Relaxed crystal structures

Nb2VSe9 (P-1), relaxed in r2SCAN+rVV10:
{"group": "P-1", "cell": {"a": 9.321, "b": 10.503, "c": 11.746, "alpha": 63.47, "beta": 86.38, "gamma": 81.78}, "sites": [["Nb", "2i", 0.1646, 0.0637, 0.0838], ["Nb", "2i", 0.165, 0.4022, 0.4133], ["Nb", "2i", 0.1655, 0.8979, 0.4184], ["Nb", "2i", 0.1662, 0.5672, 0.0849], ["V", "2i", 0.159, 0.2274, 0.7504], ["V", "2i", 0.1701, 0.7506, 0.7495], ["Se", "2i", 0.043, 0.3257, 0.0871], ["Se", "2i", 0.0449, 0.1633, 0.413], ["Se", "2i", 0.0472, 0.4815, 0.7508], ["Se", "2i", 0.0472, 0.6622, 0.4164], ["Se", "2i", 0.049, 0.8288, 0.0836], ["Se", "2i", 0.049, 0.9983, 0.7494], ["Se", "2i", 0.3207, 0.5153, 0.911], ["Se", "2i", 0.3227, 0.2487, 0.9123], ["Se", "2i", 0.3234, 0.4101, 0.5884], ["Se", "2i", 0.3229, 0.6758, 0.5898], ["Se", "2i", 0.3258, 0.1763, 0.5858], ["Se", "2i", 0.3276, 0.012, 0.9135], ["Se", "2i", 0.3283, 0.0831, 0.2486], ["Se", "2i", 0.3293, 0.3413, 0.249], ["Se", "2i", 0.3295, 0.8392, 0.2516], ["Se", "2i", 0.3349, 0.5819, 0.2515], ["Se", "2i", 0.3357, 0.9154, 0.5817], ["Se", "2i", 0.3368, 0.7456, 0.9187]]}

Nb2VS9 (P21/m), relaxed in r2SCAN+D4:
{"group": "P2_1/m", "cell": {"a": 4.959, "b": 10.131, "c": 9.102, "beta": 97.24}, "sites": [["V", "2e", 0.2865, 0.25, 0.6558], ["Nb", "4f", 0.284, 0.5992, 0.6474], ["S", "2e", 0.2344, 0.75, 0.4352], ["S", "2e", 0.5348, 0.75, 0.8345], ["S", "2e", 0.1307, 0.75, 0.8398], ["S", "4f", 0.2398, 0.4099, 0.4563], ["S", "4f", 0.5268, 0.4181, 0.8147], ["S", "4f", 0.1238, 0.4175, 0.8179]]}

NbS3 (P21/m), relaxed in r2SCAN+rVV10:
{"group": "P2_1/m", "cell": {"a": 4.919, "b": 10.068, "c": 9.053, "beta": 97.2}, "sites": [["Nb", "2e", 0.2895, 0.25, 0.6674], ["Nb", "4f", 0.2856, 0.5933, 0.6539], ["S", "2e", 0.2357, 0.75, 0.4407], ["S", "2e", 0.5379, 0.75, 0.8373], ["S", "2e", 0.1307, 0.75, 0.8436], ["S", "4f", 0.2389, 0.4114, 0.452], ["S", "4f", 0.556, 0.4212, 0.8228], ["S", "4f", 0.0953, 0.4209, 0.8239]]}

Nb2VSe9 (P21/m), relaxed in r2SCAN+rVV10:
{"group": "P2_1/m", "cell": {"a": 9.977, "b": 3.494, "c": 15.551, "beta": 108.59}, "sites": [["Nb", "2e", 0.0384, 0.25, 0.3828], ["V", "2e", 0.3347, 0.25, 0.0382], ["Nb", "2e", 0.389, 0.25, 0.7101], ["Se", "2e", 0.1241, 0.25, 0.5685], ["Se", "2e", 0.4072, 0.25, 0.2182], ["Se", "2e", 0.469, 0.25, 0.9104], ["Se", "2e", 0.5752, 0.25, 0.4079], ["Se", "2e", 0.75, 0.25, 0.5812], ["Se", "2e", 0.7799, 0.25, 0.2497], ["Se", "2e", 0.8216, 0.25, 0.0711], ["Se", "2e", 0.8316, 0.25, 0.9245], ["Se", "2e", 0.9331, 0.25, 0.7363]]}

NbVS6 (Pm), relaxed in r2SCAN+rVV10:
{"group": "Pm", "cell": {"a": 4.931, "b": 6.732, "c": 9.005, "beta": 97.14}, "sites": [["V", "1a", 0.287, 0, 0.657], ["V", "1b", 0.283, 0.5, 0.6462], ["Nb", "2c", 0.7166, 0.225, 0.3495], ["S", "2c", 0.2406, 0.2402, 0.4553], ["S", "2c", 0.5271, 0.2555, 0.816], ["S", "2c", 0.1237, 0.2544, 0.8202], ["S", "1a", 0.7664, 0, 0.565], ["S", "1a", 0.4581, 0, 0.1623], ["S", "1a", 0.8636, 0, 0.15], ["S", "1b", 0.7612, 0.5, 0.5449], ["S", "1b", 0.4749, 0.5, 0.1826], ["S", "1b", 0.8831, 0.5, 0.1825]]}

Nb2VS9 (P21/m), relaxed in r2SCAN+rVV10:
{"group": "P2_1/m", "cell": {"a": 9.449, "b": 3.333, "c": 14.753, "beta": 108.17}, "sites": [["Nb", "2e", 0.0276, 0.25, 0.382], ["V", "2e", 0.3385, 0.25, 0.0371], ["Nb", "2e", 0.3968, 0.25, 0.7101], ["S", "2e", 0.129, 0.25, 0.5662], ["S", "2e", 0.4022, 0.25, 0.2143], ["S", "2e", 0.47, 0.25, 0.9112], ["S", "2e", 0.5747, 0.25, 0.4065], ["S", "2e", 0.774, 0.25, 0.2497], ["S", "2e", 0.7644, 0.25, 0.597], ["S", "2e", 0.8203, 0.25, 0.0684], ["S", "2e", 0.8309, 0.25, 0.9334], ["S", "2e", 0.9246, 0.25, 0.7322]]}

NbVSe6 (P21/m), relaxed in r2SCAN+D4:
{"group": "P2_1/m", "cell": {"a": 9.783, "b": 3.427, "c": 10.492, "beta": 105.72}, "sites": [["V", "2e", 0.0411, 0.25, 0.8315], ["Nb", "2e", 0.3782, 0.25, 0.3037], ["Se", "2e", 0.1157, 0.25, 0.0964], ["Se", "2e", 0.7551, 0.25, 0.1267], ["Se", "2e", 0.9187, 0.25, 0.3382], ["Se", "2e", 0.8029, 0.25, 0.6402], ["Se", "2e", 0.5731, 0.25, 0.8649], ["Se", "2e", 0.4209, 0.25, 0.5833]]}

NbVSe6 (Pm), relaxed in r2SCAN+rVV10:
{"group": "Pm", "cell": {"a": 5.21, "b": 3.498, "c": 9.306, "beta": 97.58}, "sites": [["V", "1a", 0.286, 0, 0.654], ["Nb", "1b", 0.7098, 0.5, 0.3303], ["Se", "1b", 0.2381, 0.5, 0.4514], ["Se", "1b", 0.5523, 0.5, 0.8163], ["Se", "1b", 0.0984, 0.5, 0.8185], ["Se", "1a", 0.7607, 0, 0.5447], ["Se", "1a", 0.4278, 0, 0.1648], ["Se", "1a", 0.9116, 0, 0.1627]]}

Nb2VTeSe8 (P21/m), relaxed in r2SCAN+D4:
{"group": "P2_1/m", "cell": {"a": 10.227, "b": 3.531, "c": 15.682, "beta": 108.73}, "sites": [["Nb", "2e", 0.0322, 0.25, 0.3802], ["V", "2e", 0.3391, 0.25, 0.0387], ["Nb", "2e", 0.3858, 0.25, 0.714], ["Se", "2e", 0.1237, 0.25, 0.5679], ["Se", "2e", 0.4155, 0.25, 0.2178], ["Se", "2e", 0.4683, 0.25, 0.9111], ["Te", "2e", 0.5677, 0.25, 0.4142], ["Se", "2e", 0.7622, 0.25, 0.5872], ["Se", "2e", 0.7785, 0.25, 0.2494], ["Se", "2e", 0.8151, 0.25, 0.0678], ["Se", "2e", 0.822, 0.25, 0.9225], ["Se", "2e", 0.9544, 0.25, 0.741]]}

Nb2VSe6S3 (P21/m), relaxed in r2SCAN+D4:
{"group": "P2_1/m", "cell": {"a": 9.868, "b": 3.453, "c": 15.289, "beta": 108.5}, "sites": [["Nb", "2e", 0.0366, 0.25, 0.3794], ["V", "2e", 0.3429, 0.25, 0.0347], ["Nb", "2e", 0.3939, 0.25, 0.7137], ["Se", "2e", 0.1264, 0.25, 0.569], ["Se", "2e", 0.4004, 0.25, 0.2149], ["S", "2e", 0.4731, 0.25, 0.9127], ["Se", "2e", 0.5724, 0.25, 0.4076], ["Se", "2e", 0.7503, 0.25, 0.5856], ["Se", "2e", 0.7764, 0.25, 0.2458], ["S", "2e", 0.8085, 0.25, 0.0652], ["S", "2e", 0.8192, 0.25, 0.9356], ["Se", "2e", 0.9346, 0.25, 0.7424]]}

Nb2VSe8S (P21/m), relaxed in r2SCAN+rVV10:
{"group": "P2_1/m", "cell": {"a": 9.902, "b": 3.48, "c": 15.509, "beta": 108.68}, "sites": [["Nb", "2e", 0.0395, 0.25, 0.3826], ["V", "2e", 0.3453, 0.25, 0.0356], ["Nb", "2e", 0.391, 0.25, 0.7132], ["Se", "2e", 0.1249, 0.25, 0.5691], ["Se", "2e", 0.4057, 0.25, 0.2144], ["S", "2e", 0.4724, 0.25, 0.9134], ["Se", "2e", 0.5725, 0.25, 0.4052], ["Se", "2e", 0.7473, 0.25, 0.5803], ["Se", "2e", 0.7796, 0.25, 0.2489], ["Se", "2e", 0.8168, 0.25, 0.0738], ["Se", "2e", 0.8267, 0.25, 0.9274], ["Se", "2e", 0.9299, 0.25, 0.7366]]}

Nb2VSe8S (P21/m), relaxed in r2SCAN+D4:
{"group": "P2_1/m", "cell": {"a": 10.022, "b": 3.487, "c": 15.425, "beta": 108.7}, "sites": [["Nb", "2e", 0.0351, 0.25, 0.3807], ["V", "2e", 0.3336, 0.25, 0.0368], ["Nb", "2e", 0.3898, 0.25, 0.7095], ["Se", "2e", 0.1246, 0.25, 0.5683], ["Se", "2e", 0.4065, 0.25, 0.2184], ["Se", "2e", 0.469, 0.25, 0.9099], ["Se", "2e", 0.5771, 0.25, 0.4101], ["Se", "2e", 0.7546, 0.25, 0.5852], ["Se", "2e", 0.7767, 0.25, 0.2482], ["S", "2e", 0.8092, 0.25, 0.0635], ["Se", "2e", 0.8342, 0.25, 0.9288], ["Se", "2e", 0.9401, 0.25, 0.7403]]}

TaNb3V2Se16S2 (Pm), relaxed in r2SCAN+rVV10:
{"group": "Pm", "cell": {"a": 9.853, "b": 3.483, "c": 15.484, "beta": 108.16}, "sites": [["Ta", "1a", 0.0413, 0, 0.3824], ["Nb", "1b", 0.9597, 0.5, 0.6175], ["V", "1a", 0.3305, 0, 0.0383], ["V", "1b", 0.6689, 0.5, 0.9613], ["Nb", "1a", 0.3895, 0, 0.7113], ["Nb", "1b", 0.6094, 0.5, 0.2885], ["Se", "1a", 0.1246, 0, 0.5687], ["Se", "1b", 0.8765, 0.5, 0.4311], ["Se", "1a", 0.4029, 0, 0.2177], ["Se", "1b", 0.5962, 0.5, 0.7813], ["Se", "1a", 0.4678, 0, 0.9102], ["Se", "1b", 0.5318, 0.5, 0.0894], ["Se", "1a", 0.5732, 0, 0.4072], ["Se", "1b", 0.4274, 0.5, 0.5926], ["Se", "1a", 0.7463, 0, 0.581], ["Se", "1b", 0.2537, 0.5, 0.4217], ["Se", "1a", 0.7822, 0, 0.2489], ["Se", "1b", 0.2177, 0.5, 0.7515], ["Se", "1a", 0.828, 0, 0.0684], ["Se", "1b", 0.1711, 0.5, 0.9312], ["S", "1a", 0.8231, 0, 0.9268], ["S", "1b", 0.1765, 0.5, 0.073], ["Se", "1a", 0.9278, 0, 0.7367], ["Se", "1b", 0.0682, 0.5, 0.2631]]}
